Relaxed point defects in La3BiO6 (R-3)

Each is one defect in a periodic cell, named by the atoms that it adds and removes. Nearby atoms may have rearranged, and its site needn't be the most stable one. Unless it was free, the lattice is the bulk crystal's, which may come from another functional.

O in place of one La atom (Bi6La17O37, charge -1), loosely relaxed in r2SCAN:
60
Lattice="5.1267 -8.8797 0 -5.1267 -8.8797 0 0 0 -11.9502" pbc="T T T"
Bi -5.087 -8.88 -11.931
O -1.185 -12.886 -11.421
O 2.171 -12.146 -11.076
O -0.785 -9.701 -11
O 3.205 -9.103 -10.867
O -3.661 -7.61 -10.677
La 1.109 -8.355 -10.465
La -2.595 -5.598 -10.44
La 1.752 -3.906 -10.415
O 0.733 -1.703 -10.349
Bi 0.06 -11.874 -9.927
La 3.615 -10.902 -9.432
La -2.582 -9.215 -9.406
O 1.419 -6.161 -9.443
O 2.807 -5.789 -9.283
O -1.075 -7.249 -9.209
O -0.675 -4.338 -9.24
O 1.017 -13.623 -8.819
O -2.043 -11.507 -8.779
O 1.469 -10.024 -8.763
Bi -0.123 -5.902 -7.904
O 3.944 -10.466 -7.006
O -3.169 -9.14 -6.994
O -0.738 -15.997 -6.74
O 1.015 -4.608 -6.66
La 0.873 -14.26 -6.624
O 0.611 -7.471 -6.632
O -1.729 -5.712 -6.574
La -2.503 -11.528 -6.48
La 1.584 -9.834 -6.481
Bi -5.109 -8.893 -5.796
O 1.804 -12.129 -5.64
O -0.683 -10.167 -5.583
O -1.117 -13.286 -5.549
La 2.549 -6.318 -5.492
La -0.989 -3.566 -5.46
La -1.574 -7.971 -5.42
O 2.779 -8.627 -4.781
O -3.665 -7.087 -4.781
O 0.938 -2.296 -4.842
Bi 0.052 -11.864 -3.988
O 2.128 -6.161 -3.165
O -0.871 -4.022 -3.175
O -1.219 -7.698 -3.118
O -1.733 -11.623 -2.554
O 0.727 -13.5 -2.491
La 0.989 -2.43 -2.508
O 1.1 -10.452 -2.393
La 2.599 -8.536 -2.435
La -3.491 -6.881 -2.449
Bi 0.034 -5.944 -1.977
O 4.073 -10.32 -1.698
O -3.304 -9.209 -1.631
O -0.626 -16.088 -1.529
La -1.506 -13.842 -1.531
La 2.572 -12.173 -1.46
La -0.96 -9.535 -1.415
O 0.829 -7.844 -0.848
O -2.047 -5.644 -0.847
O 1.285 -4.302 -0.823

O in place of one La atom (Bi6La17O37, charge -3), loosely relaxed in r2SCAN:
60
Lattice="5.1267 -8.8797 0 -5.1267 -8.8797 0 0 0 -11.9502" pbc="T T T"
Bi 0.01 -0.063 -11.901
O 2.219 -12.244 -11.116
O 3.158 -9.129 -10.886
O -1.336 -13.894 -10.821
O -0.787 -9.443 -10.792
O -3.681 -7.672 -10.664
La -2.611 -5.651 -10.392
La 1.638 -4.004 -10.371
La 1.115 -8.248 -10.326
O 0.644 -1.775 -10.262
Bi -0.224 -12.104 -10.174
La 3.49 -10.96 -9.423
La -2.619 -9.259 -9.371
O 1.497 -6.154 -9.193
O -0.687 -4.373 -9.179
O -1.217 -7.256 -9.005
O 1.106 -13.69 -8.778
O -2.069 -11.628 -8.815
O 1.498 -9.935 -8.686
Bi -0.067 -5.939 -7.863
O 3.95 -10.473 -6.986
O -3.174 -9.191 -6.957
O -0.773 -16.016 -6.751
La 0.906 -14.266 -6.637
O 1.029 -4.622 -6.585
O 0.618 -7.486 -6.517
O -1.675 -5.726 -6.49
La -2.513 -11.552 -6.437
La 1.578 -9.86 -6.445
Bi -0.01 -0.032 -5.782
O 1.824 -12.164 -5.719
O -1.111 -13.308 -5.572
O -0.698 -10.211 -5.555
La -0.997 -3.582 -5.458
La -1.581 -7.99 -5.399
La 2.557 -6.337 -5.403
O -3.684 -7.101 -4.758
O 0.916 -2.287 -4.828
O 2.806 -8.657 -4.717
Bi 0.021 -11.922 -3.948
O -0.893 -4.025 -3.171
O -1.217 -7.668 -3.139
O 2.152 -6.204 -3.091
O -1.825 -11.77 -2.815
La 0.99 -2.491 -2.489
O 0.691 -13.549 -2.417
O 1.07 -10.479 -2.357
La 2.578 -8.553 -2.352
La -3.505 -6.939 -2.413
Bi 0.012 -6.03 -1.964
O 4.056 -10.359 -1.674
O -3.309 -9.264 -1.636
O -0.621 -16.153 -1.468
La 2.555 -12.231 -1.452
La -1.488 -13.81 -1.289
La -0.972 -9.681 -1.221
O 0.806 -7.841 -0.793
O -2.055 -5.724 -0.849
O 1.243 -4.331 -0.75
O -1.21 -11.71 -0.162

O in place of one La atom (Bi6La17O37, charge -5), loosely relaxed in r2SCAN:
60
Lattice="5.1267 -8.8797 0 -5.1267 -8.8797 0 0 0 -11.9502" pbc="T T T"
Bi -0.082 -0.143 -11.908
O 1.952 -12.01 -11.264
O -3.701 -7.563 -11.256
O -1.315 -13.132 -11.214
O -0.805 -9.802 -11.119
O 3.226 -8.946 -10.693
La 1.058 -8.144 -10.494
La -2.763 -5.545 -10.37
La 1.6 -3.849 -10.327
O 0.626 -1.596 -10.187
Bi -0.072 -11.645 -9.97
O -1.031 -7.276 -9.751
O -0.722 -4.265 -9.611
La 3.378 -10.991 -9.413
La -2.749 -8.889 -9.359
O 1.589 -6.053 -9.345
O -2.118 -11.418 -8.79
O 1.215 -9.868 -8.807
O 1.474 -12.852 -8.59
O -3.454 -6.787 -8.535
Bi -0.175 -5.928 -8.085
O 3.711 -10.632 -7.107
La 0.994 -14.284 -6.861
O -3.03 -9.168 -6.924
O -0.828 -15.903 -6.793
O 1.033 -4.491 -6.627
La -2.593 -11.487 -6.502
La 1.498 -9.84 -6.476
O 0.578 -7.592 -6.436
O -1.895 -5.697 -6.018
Bi -0.032 -17.689 -5.849
O -1.145 -13.234 -5.717
La 2.461 -6.258 -5.578
La -1.031 -3.594 -5.49
O 1.755 -12.025 -5.401
O -0.703 -10.222 -5.376
La -1.636 -7.92 -5.341
O 2.889 -8.644 -4.837
O 0.858 -2.184 -4.811
O -3.935 -7.462 -4.543
Bi -0.047 -11.975 -4.076
O 2.158 -6.126 -3.217
O -0.859 -4.067 -3.164
O -1.3 -7.646 -3.02
O 1.019 -10.453 -2.524
La 2.553 -8.532 -2.526
La 0.943 -2.441 -2.527
O -1.813 -11.691 -2.424
O 0.642 -13.623 -2.317
La -3.586 -6.98 -2.208
Bi -0.056 -5.909 -1.957
O 3.942 -10.353 -1.815
O -3.333 -9.312 -1.694
La 2.471 -12.197 -1.557
O -0.785 -16.169 -1.452
La -0.981 -9.579 -1.465
La -1.591 -13.876 -1.42
O 0.836 -7.881 -0.913
O -2.007 -5.582 -0.861
O 1.199 -4.254 -0.758

O in place of one La atom (Bi6La17O37, charge -2, atomic moments summing to 0.9 μB), loosely relaxed in r2SCAN:
60
Lattice="5.1267 -8.8797 0 -5.1267 -8.8797 0 0 0 -11.9502" pbc="T T T"
Bi -0.012 -0.046 -11.929
O -1.422 -13.511 -10.942
O 2.319 -12.208 -10.901
O -0.868 -9.681 -10.853
O 3.248 -9.002 -10.801
O -3.8 -7.684 -10.7
O 0.624 -1.715 -10.47
La -2.618 -5.658 -10.363
La 1.073 -8.306 -10.346
La 1.591 -4.012 -10.304
Bi -0.001 -11.981 -10.221
La 3.564 -10.923 -9.352
La -2.656 -9.286 -9.37
O 1.461 -6.213 -9.232
O -1.195 -7.305 -9.092
O -0.711 -4.385 -9.129
O 1.019 -13.71 -8.813
O -2.314 -11.559 -8.754
O 1.488 -9.976 -8.72
Bi -0.091 -5.979 -7.87
O -3.202 -9.167 -6.969
O 3.897 -10.552 -6.945
O -0.784 -16.024 -6.763
La 0.857 -14.297 -6.653
O 0.97 -4.655 -6.575
O 0.597 -7.519 -6.542
O -1.725 -5.771 -6.521
La -2.583 -11.546 -6.448
La 1.571 -9.862 -6.433
Bi 5.109 -8.898 -5.759
O -1.159 -13.33 -5.641
O 1.757 -12.185 -5.599
O -0.712 -10.205 -5.616
La -1.595 -8.014 -5.385
La 2.524 -6.323 -5.425
La -1.02 -3.631 -5.392
O 0.868 -2.315 -4.766
O 2.814 -8.609 -4.745
O -3.718 -7.201 -4.737
Bi 0.006 -11.931 -4.03
O -1.224 -7.648 -3.079
O 2.041 -6.189 -3.081
O -0.863 -4.114 -3.087
O 1.126 -10.406 -2.665
O 0.721 -13.614 -2.63
O -1.839 -11.677 -2.585
La 2.555 -8.518 -2.392
La -3.485 -6.922 -2.387
La 0.935 -2.514 -2.422
Bi 0.004 -5.978 -1.912
O 4.028 -10.316 -1.527
O -3.37 -9.273 -1.462
O -0.621 -16.131 -1.416
La -1.399 -13.72 -1.298
La 2.319 -12.184 -1.336
La -0.878 -9.759 -1.296
O 0.811 -7.995 -0.778
O -2.183 -5.637 -0.784
O 1.329 -4.28 -0.747
O 0.073 -11.847 -0.474

O in place of one La atom (Bi6La17O37, charge -4, atomic moments summing to 0.9 μB), loosely relaxed in r2SCAN:
60
Lattice="5.1267 -8.8797 0 -5.1267 -8.8797 0 0 0 -11.9502" pbc="T T T"
Bi 5.095 -8.902 -11.835
O -1.388 -13.528 -10.962
O 2.279 -12.198 -10.946
O -0.909 -9.735 -10.893
O 3.186 -9.036 -10.736
O -3.801 -7.641 -10.578
La -2.595 -5.662 -10.359
La 1.038 -8.327 -10.343
La 1.599 -4.006 -10.299
O 0.618 -1.729 -10.345
Bi -0.004 -11.976 -10.25
La 3.533 -10.946 -9.354
La -2.656 -9.29 -9.357
O 1.512 -6.226 -9.371
O -1.203 -7.358 -9.166
O -0.699 -4.35 -9.248
O 1.062 -13.667 -8.784
O -2.259 -11.595 -8.721
O 1.419 -9.998 -8.675
Bi -0.058 -5.985 -7.896
O 3.879 -10.585 -6.962
O -3.154 -9.158 -6.973
O -0.793 -15.996 -6.771
La 0.875 -14.286 -6.644
O 1.034 -4.596 -6.463
La -2.581 -11.543 -6.429
La 1.575 -9.862 -6.405
O 0.65 -7.583 -6.409
O -1.798 -5.77 -6.425
Bi 5.107 -8.891 -5.772
O -1.148 -13.327 -5.634
O 1.772 -12.184 -5.59
O -0.712 -10.198 -5.582
La -1.578 -7.987 -5.387
La 2.515 -6.314 -5.407
La -1.004 -3.655 -5.402
O 0.837 -2.242 -4.752
O 2.908 -8.618 -4.716
O -3.761 -7.267 -4.714
Bi 0.001 -11.932 -4.037
O -1.184 -7.561 -3.087
O 1.99 -6.186 -3.078
O -0.827 -4.173 -3.103
O 0.73 -13.618 -2.654
O 1.107 -10.391 -2.708
O -1.848 -11.698 -2.644
La 2.586 -8.534 -2.371
La -3.519 -6.949 -2.377
La 0.924 -2.456 -2.413
Bi -0.007 -5.971 -1.916
O 3.952 -10.384 -1.616
O -3.272 -9.264 -1.58
O -0.66 -16.059 -1.475
La 2.308 -12.188 -1.365
La -1.412 -13.711 -1.321
La -0.889 -9.758 -1.333
O 0.812 -8.045 -0.783
O -2.218 -5.647 -0.787
O 1.36 -4.193 -0.738
O 0.052 -11.844 -0.519

O in place of one Bi atom (Bi5La18O37, charge -1), loosely relaxed in r2SCAN:
60
Lattice="5.1267 -8.8797 0 -5.1267 -8.8797 0 0 0 -11.9502" pbc="T T T"
O -1.337 -13.652 -11.103
O 2.307 -12.151 -11.105
O -0.86 -9.731 -11.091
La -2.532 -5.565 -10.483
La 1.628 -3.885 -10.503
O 3.336 -8.627 -10.395
La 0.99 -8.32 -10.449
O -3.972 -7.429 -10.356
O 0.739 -1.707 -10.364
Bi 0.023 -11.868 -10.036
La 3.613 -10.903 -9.481
La -0.954 -15.412 -9.438
La -2.573 -9.22 -9.43
O -1.017 -7.218 -9.425
O 1.686 -6.142 -9.425
O -0.578 -4.366 -9.405
O 0.816 -13.687 -8.891
O -1.947 -11.623 -8.902
O 1.226 -10.251 -8.906
Bi 0.033 -5.919 -8.073
O -0.957 -15.463 -7.175
O 3.67 -10.86 -7.233
O -2.648 -9.179 -7.185
O 0.668 -7.518 -6.886
O -1.63 -5.687 -6.781
O 1.082 -4.617 -6.761
La 1.6 -9.942 -6.554
La 0.932 -14.237 -6.464
La -2.484 -11.447 -6.491
La -0.921 -3.522 -5.574
O 1.779 -12.135 -5.497
O -0.651 -10.244 -5.52
La -1.515 -7.954 -5.548
La 2.543 -6.295 -5.529
O -1.097 -13.247 -5.357
O 3.021 -8.672 -4.915
O -3.487 -6.853 -4.842
O 1.012 -2.393 -4.843
O 1.569 -8.497 -4.568
Bi 0.039 -11.827 -3.961
O -0.832 -4.014 -3.161
O -1.197 -7.643 -3.125
O 2.208 -6.116 -3.109
La -3.485 -6.845 -2.56
La 1.017 -2.404 -2.558
O 0.721 -13.515 -2.391
O -1.738 -11.585 -2.393
La 2.574 -8.528 -2.399
O 1.157 -10.44 -2.198
Bi 0.035 -5.917 -2.03
O -3.335 -9.127 -1.559
O -0.613 -16.12 -1.511
La -1.514 -13.87 -1.518
La 2.6 -12.196 -1.503
O 4.094 -10.289 -1.535
La -0.946 -9.468 -1.49
O 1.279 -4.217 -0.854
O 0.878 -7.819 -0.792
O -2.028 -5.716 -0.844
Bi -5.064 -8.882 -0.064

O in place of one Bi atom (Bi5La18O37, charge -3), loosely relaxed in r2SCAN:
60
Lattice="5.1267 -8.8797 0 -5.1267 -8.8797 0 0 0 -11.9502" pbc="T T T"
Bi -5.093 -8.864 -11.948
O -1.24 -13.506 -11.184
O 2.097 -12.115 -11.123
O -0.842 -9.871 -11.136
O 3.357 -8.622 -10.457
La 0.975 -8.262 -10.491
La -2.504 -5.583 -10.459
La 1.588 -3.894 -10.51
O 0.702 -1.65 -10.463
O -3.988 -7.444 -10.341
Bi 0.01 -11.839 -9.989
O 1.804 -6.159 -9.69
O -1.077 -7.331 -9.584
O -0.637 -4.249 -9.629
La -0.965 -15.35 -9.493
La 3.559 -10.907 -9.528
La -2.555 -9.223 -9.448
O 0.859 -13.732 -8.888
O -2.086 -11.628 -8.858
O 1.239 -10.129 -8.874
Bi 0.028 -5.882 -7.982
O 3.685 -10.807 -7.297
O -1.021 -15.413 -7.241
O -2.639 -9.142 -7.192
O -1.729 -5.63 -6.597
La 0.951 -14.254 -6.491
La 1.637 -9.848 -6.516
O 0.699 -7.556 -6.491
O 1.14 -4.498 -6.516
La -2.509 -11.403 -6.433
O 1.689 -12.168 -5.644
La -1.58 -7.885 -5.528
La 2.544 -6.216 -5.545
La -0.957 -3.385 -5.539
O -0.597 -10.153 -5.409
O -1.109 -13.193 -5.343
O 3.021 -8.522 -4.886
O -3.615 -6.889 -4.777
O 1.01 -2.229 -4.788
O 3.032 -9.946 -4.453
Bi 0.069 -11.814 -4.009
O 2.069 -6.19 -3.158
O -1.207 -7.62 -3.121
O -0.884 -3.95 -3.142
O -1.767 -11.588 -2.465
La 2.596 -8.571 -2.462
La -3.547 -6.857 -2.529
La 0.954 -2.356 -2.54
O 0.679 -13.526 -2.371
O 1.098 -10.412 -2.185
Bi 0.003 -5.926 -2.035
O -0.702 -16.107 -1.594
La -1.558 -13.853 -1.561
O -3.346 -9.137 -1.586
La 2.533 -12.193 -1.487
La -0.974 -9.487 -1.503
O 4.029 -10.3 -1.394
O 0.835 -7.809 -0.86
O 1.297 -4.209 -0.891
O -2.092 -5.691 -0.84

O in place of one Bi atom (Bi5La18O37, charge -5), loosely relaxed in r2SCAN:
60
Lattice="5.1267 -8.8797 0 -5.1267 -8.8797 0 0 0 -11.9502" pbc="T T T"
O -1.04 -9.637 -11.261
O -1.331 -13.576 -11.155
O 2.252 -12.066 -11.175
O -3.895 -7.23 -11.235
La 0.913 -8.265 -10.57
La 1.576 -3.876 -10.455
O 3.209 -8.642 -10.29
La -2.597 -5.523 -10.313
Bi -0.086 -11.753 -10.074
O 0.696 -1.723 -10.05
La -0.856 -15.585 -9.719
O 1.736 -6.155 -9.672
La 3.578 -10.823 -9.592
O -1.052 -7.269 -9.551
La -2.827 -8.988 -9.547
O -0.655 -4.302 -9.352
O 0.753 -13.344 -8.887
O -1.954 -11.629 -8.865
O 1.072 -10.137 -8.864
O -3.868 -7.093 -8.569
Bi 0.046 -5.998 -8.046
O -1.178 -15.71 -7.275
O 3.669 -10.706 -7.223
O -2.751 -9.305 -7.075
La 0.9 -14.418 -6.77
La -2.469 -11.54 -6.545
La 1.511 -9.92 -6.537
O -1.762 -5.754 -6.483
O 1.102 -4.473 -6.468
O 0.602 -7.723 -6.311
Bi 0.004 -0.034 -6.177
O 1.762 -12.173 -5.665
O -1.117 -13.328 -5.605
La 2.484 -6.326 -5.55
La -1.018 -3.611 -5.612
La -1.653 -7.962 -5.417
O -0.652 -10.315 -5.302
O -3.99 -7.36 -5.076
O 3.163 -8.708 -4.962
O 0.715 -1.872 -4.993
Bi 0.051 -12.051 -4.041
O -0.836 -4.172 -3.27
O 2.048 -6.212 -3.236
O -1.244 -7.554 -3.079
O -1.769 -11.712 -2.668
O 1.109 -10.539 -2.565
La 0.915 -2.324 -2.553
La 2.714 -8.624 -2.512
O 0.672 -13.637 -2.116
Bi -0.051 -5.983 -2.05
O 3.966 -10.457 -1.854
O -3.218 -9.316 -1.841
O -0.908 -16.072 -1.576
La -0.926 -9.575 -1.634
La -3.75 -7.084 -1.587
La -1.644 -13.889 -1.54
La 2.559 -12.284 -1.528
O 0.902 -8.016 -0.956
O 1.283 -4.047 -0.834
O -1.909 -5.631 -0.711

O in place of one Bi atom (Bi5La18O37, charge -2, atomic moments summing to 0.9 μB), loosely relaxed in r2SCAN:
60
Lattice="5.1267 -8.8797 0 -5.1267 -8.8797 0 0 0 -11.9502" pbc="T T T"
O -1.287 -13.606 -11.137
O 2.217 -12.139 -11.133
O -0.842 -9.801 -11.113
La -2.521 -5.572 -10.481
La 1.622 -3.895 -10.5
O 3.342 -8.629 -10.426
La 0.979 -8.3 -10.438
O -3.983 -7.442 -10.378
O 0.736 -1.69 -10.397
Bi 0.02 -11.87 -10.013
O -0.607 -4.299 -9.563
La -0.96 -15.398 -9.452
La 3.599 -10.916 -9.508
O -1.061 -7.272 -9.515
O 1.752 -6.152 -9.529
La -2.555 -9.226 -9.449
O 0.835 -13.71 -8.87
O -1.985 -11.632 -8.878
O 1.234 -10.226 -8.898
Bi 0.029 -5.905 -8.059
O 3.678 -10.874 -7.258
O -0.965 -15.464 -7.187
O -2.659 -9.174 -7.2
O 0.696 -7.576 -6.84
O -1.684 -5.677 -6.651
La 1.616 -9.919 -6.555
O 1.131 -4.587 -6.618
La -2.506 -11.447 -6.469
La 0.942 -14.254 -6.438
La -1.524 -7.955 -5.562
La -0.909 -3.513 -5.57
O 1.783 -12.13 -5.481
O -0.64 -10.242 -5.533
La 2.544 -6.314 -5.529
O -1.092 -13.242 -5.339
O 3.064 -8.691 -4.88
O -3.539 -6.909 -4.815
O 0.999 -2.318 -4.812
O 1.61 -8.538 -4.536
Bi 0.044 -11.813 -3.985
O -0.821 -4.012 -3.16
O -1.199 -7.639 -3.132
O 2.19 -6.121 -3.103
La -3.493 -6.849 -2.552
La 1.015 -2.392 -2.548
O 0.723 -13.51 -2.406
O -1.738 -11.576 -2.391
La 2.589 -8.527 -2.38
O 1.16 -10.438 -2.176
Bi 0.035 -5.914 -2.026
O -3.327 -9.124 -1.557
O -0.613 -16.105 -1.515
La -1.511 -13.862 -1.536
La 2.597 -12.202 -1.508
O 4.09 -10.299 -1.53
La -0.943 -9.465 -1.489
O 1.289 -4.222 -0.863
O 0.871 -7.82 -0.797
O -2.037 -5.709 -0.848
Bi -5.062 -8.874 -0.029

La in place of one O atom (Bi6La19O35, charge +1), loosely relaxed in r2SCAN:
60
Lattice="5.1267 -8.8797 0 -5.1267 -8.8797 0 0 0 -11.9502" pbc="T T T"
O -1.047 -14.19 -11.514
O -0.945 -9.781 -11.114
O 2.228 -12.291 -11.008
La 0.966 -8.303 -10.421
La 1.617 -3.872 -10.431
O -3.925 -7.365 -10.34
La -2.324 -5.542 -10.251
Bi 0.084 -11.89 -9.996
O 3.293 -8.639 -9.868
O 0.816 -1.857 -9.789
La -2.623 -9.251 -9.478
O 1.783 -6.123 -9.478
O -0.507 -4.316 -9.49
La -1.003 -15.447 -9.368
La 3.685 -10.963 -9.396
O -0.988 -7.371 -9.232
O 1.129 -10.379 -8.851
O 0.873 -13.672 -8.819
O -1.857 -11.83 -8.791
Bi 0.138 -5.89 -7.906
O -0.838 -15.647 -7.05
O -2.827 -9.249 -7.125
O 3.771 -10.748 -7.036
La 0.96 -14.119 -6.552
La 1.632 -9.899 -6.564
La -2.525 -11.547 -6.517
O 0.791 -7.658 -6.506
O -1.78 -5.649 -6.296
O 1.145 -4.475 -6.208
Bi 0.005 -0.029 -6.043
La -1.438 -8.013 -5.724
O -1.088 -13.223 -5.473
O 1.73 -12.069 -5.398
O -0.581 -10.239 -5.425
La 2.592 -6.252 -5.439
La -0.968 -3.548 -5.318
O -3.835 -7.291 -5.088
O 3.121 -8.618 -4.946
O 0.77 -1.81 -4.814
Bi -0.044 -11.783 -4.006
O -0.786 -7.502 -3.289
La -2.896 -6.315 -3.251
O -1.438 -4.429 -3.142
O 2.206 -6.167 -3.018
La 2.182 -8.626 -2.749
O -1.936 -11.274 -2.525
O 3.716 -10.391 -2.368
La 0.897 -1.753 -2.444
O 0.846 -10.448 -2.29
O 0.612 -13.852 -2.146
O -3.375 -8.449 -1.959
Bi 0.06 -5.866 -1.844
La -1.777 -13.48 -1.664
La 2.41 -12.129 -1.372
La -1.104 -9.244 -1.436
O 1.263 -3.843 -0.861
O 0.634 -7.716 -0.746
O -2.148 -5.928 -0.694
La 0.684 -15.762 -0.511
Bi 3.788 -9.387 -0.169

La in place of one O atom (Bi6La19O35, charge +3), loosely relaxed in r2SCAN:
60
Lattice="5.1267 -8.8797 0 -5.1267 -8.8797 0 0 0 -11.9502" pbc="T T T"
La 0.692 -14.266 -11.783
O -1.407 -13.643 -11.362
O 2.24 -12.283 -11.173
O -0.867 -9.958 -11.093
O -3.996 -7.433 -10.583
La 0.978 -8.272 -10.531
O 3.336 -8.683 -10.371
La 1.612 -3.886 -10.438
La -2.104 -5.606 -10.064
Bi 0.002 -11.656 -9.879
O 0.771 -1.803 -9.903
O 1.845 -6.203 -9.596
La 3.665 -10.887 -9.489
La -2.65 -9.254 -9.429
La -1.045 -15.582 -9.331
O -0.963 -7.451 -9.346
O -0.504 -4.265 -9.301
O 0.898 -13.972 -8.976
O -1.88 -11.62 -8.754
O 1.217 -10.185 -8.846
Bi 0.247 -6 -7.821
O -0.86 -15.84 -7.099
O 3.831 -10.553 -7.126
O -2.96 -9.209 -7.086
O -1.74 -5.722 -6.653
La 0.978 -14.214 -6.595
La 1.589 -9.869 -6.477
La -2.521 -11.539 -6.441
O 0.73 -7.658 -6.31
O 1.167 -4.557 -6.301
Bi -0.02 -0.106 -6.014
O 1.764 -12.133 -5.574
La -1.543 -7.969 -5.566
O -1.068 -13.287 -5.504
La -0.986 -3.625 -5.545
O -0.633 -10.268 -5.383
La 2.613 -6.325 -5.42
O -3.794 -7.118 -4.965
O 0.744 -1.98 -4.919
O 3.068 -8.709 -4.83
Bi 0.006 -11.881 -4.051
O -1.277 -7.551 -3.191
O -0.979 -3.977 -3.192
O 2.119 -6.278 -3.132
O -1.935 -11.497 -2.66
La -3.521 -6.893 -2.748
La 2.362 -8.604 -2.57
La 0.791 -2.227 -2.595
O 0.969 -10.446 -2.398
O 0.459 -13.695 -2.038
Bi -0.181 -5.94 -1.97
La -1.991 -13.634 -1.755
O -3.448 -8.988 -1.799
O 3.852 -10.182 -1.739
La 2.578 -12.103 -1.553
La -1.092 -9.496 -1.507
O 0.646 -7.857 -0.879
O 1.095 -4.021 -0.866
O -2.132 -5.751 -0.815
Bi 5.056 -8.786 -0.163

La in place of one O atom (Bi6La19O35, charge +5), loosely relaxed in r2SCAN:
60
Lattice="5.1267 -8.8797 0 -5.1267 -8.8797 0 0 0 -11.9502" pbc="T T T"
La 1.048 -14.34 -11.723
O -1.202 -13.736 -11.315
O -0.866 -9.932 -11.119
O 2.189 -12.423 -11.027
O 0.618 -1.492 -10.785
La 0.897 -8.247 -10.555
La 1.528 -3.914 -10.592
O 3.328 -8.663 -10.487
O -3.994 -7.385 -10.353
Bi -0.093 -11.707 -9.887
O 1.811 -6.151 -9.684
La 3.541 -10.867 -9.562
La -2.621 -9.225 -9.502
La -1.073 -15.498 -9.304
O -0.985 -7.512 -9.265
La -2.231 -5.55 -9.293
O -0.415 -4.07 -9.286
O -2.144 -11.613 -8.904
O 1.23 -10.203 -8.903
O 0.683 -13.838 -8.758
Bi 0.431 -5.962 -7.819
O 3.833 -10.511 -7.217
O -3.023 -9.239 -7.177
O -0.985 -15.791 -7.042
O -1.84 -5.645 -6.915
La -2.566 -11.552 -6.486
La 1.578 -9.853 -6.518
La 0.81 -14.181 -6.418
O 0.738 -7.612 -6.34
O 1.139 -4.59 -6.22
Bi -0.048 -0.098 -6.055
La -1.574 -7.974 -5.698
O 1.734 -12.085 -5.572
La -1.023 -3.57 -5.596
O -1.161 -13.253 -5.402
O -0.669 -10.261 -5.439
La 2.592 -6.357 -5.284
O -3.756 -7.136 -4.989
O 0.734 -1.954 -4.96
O 3.046 -8.799 -4.789
Bi -0.02 -11.804 -4.053
O -1.295 -7.658 -3.291
O -0.99 -3.822 -3.25
O 2.484 -6.427 -2.969
La -3.446 -6.978 -2.772
O -1.917 -11.475 -2.629
La 0.832 -2.263 -2.619
La 2.432 -8.71 -2.52
O 1.027 -10.499 -2.337
Bi -0.087 -5.996 -2.086
O 0.549 -13.851 -1.968
La -1.814 -13.617 -1.679
La 2.652 -12.181 -1.561
O -3.495 -9.056 -1.627
La -1.081 -9.494 -1.517
O 3.973 -10.221 -1.39
O -2.014 -5.771 -1.055
O 1.102 -4.165 -0.965
O 0.65 -7.814 -0.937
Bi 5.045 -8.806 -0.034

La in place of one O atom (Bi6La19O35, charge +2, atomic moments summing to 0.7 μB), loosely relaxed in r2SCAN:
60
Lattice="5.1267 -8.8797 0 -5.1267 -8.8797 0 0 0 -11.9502" pbc="T T T"
O -1.042 -14.173 -11.536
O -0.935 -9.761 -11.093
O 2.129 -12.264 -10.982
La 1.548 -3.856 -10.488
O -3.981 -7.343 -10.37
La 0.889 -8.286 -10.343
La -2.376 -5.536 -10.201
O 0.669 -1.747 -10.151
Bi 0.038 -11.877 -9.979
O 3.25 -8.648 -9.902
La -2.691 -9.262 -9.52
O 1.743 -6.106 -9.469
O -0.536 -4.271 -9.488
La -1.034 -15.431 -9.389
La 3.601 -10.99 -9.345
O -1.066 -7.372 -9.199
O -2.04 -11.745 -8.85
O 0.809 -13.661 -8.779
O 1.099 -10.384 -8.817
Bi 0.126 -5.866 -7.897
O -2.933 -9.259 -7.157
O -0.831 -15.69 -7.052
O 3.787 -10.749 -7.024
O 0.789 -7.651 -6.56
La 0.946 -14.139 -6.519
La -2.524 -11.561 -6.519
La 1.636 -9.893 -6.526
O -1.79 -5.66 -6.226
O 1.154 -4.503 -6.231
Bi -5.104 -8.904 -6.038
La -1.454 -8.036 -5.785
O -1.083 -13.242 -5.456
O -0.587 -10.247 -5.464
O 1.751 -12.079 -5.354
La 2.585 -6.274 -5.44
La -0.95 -3.567 -5.31
O -3.811 -7.319 -5.063
O 3.066 -8.627 -4.914
O 0.818 -1.852 -4.837
Bi -0.02 -11.779 -4.01
O -0.746 -7.527 -3.289
La -2.806 -6.326 -3.271
O -1.324 -4.442 -3.109
O 2.198 -6.162 -2.997
La 2.263 -8.649 -2.708
O -1.891 -11.247 -2.472
La 0.963 -1.765 -2.515
O 0.92 -10.467 -2.278
O 3.783 -10.38 -2.27
O 0.667 -13.813 -2.204
O -3.354 -8.464 -1.935
Bi 0.158 -5.885 -1.842
La -1.734 -13.454 -1.677
La 2.463 -12.176 -1.36
La -1.052 -9.248 -1.434
O 1.26 -3.868 -0.925
O 0.786 -7.79 -0.727
La 0.729 -15.698 -0.56
O -2.172 -5.883 -0.635
Bi 3.94 -9.426 -0.052
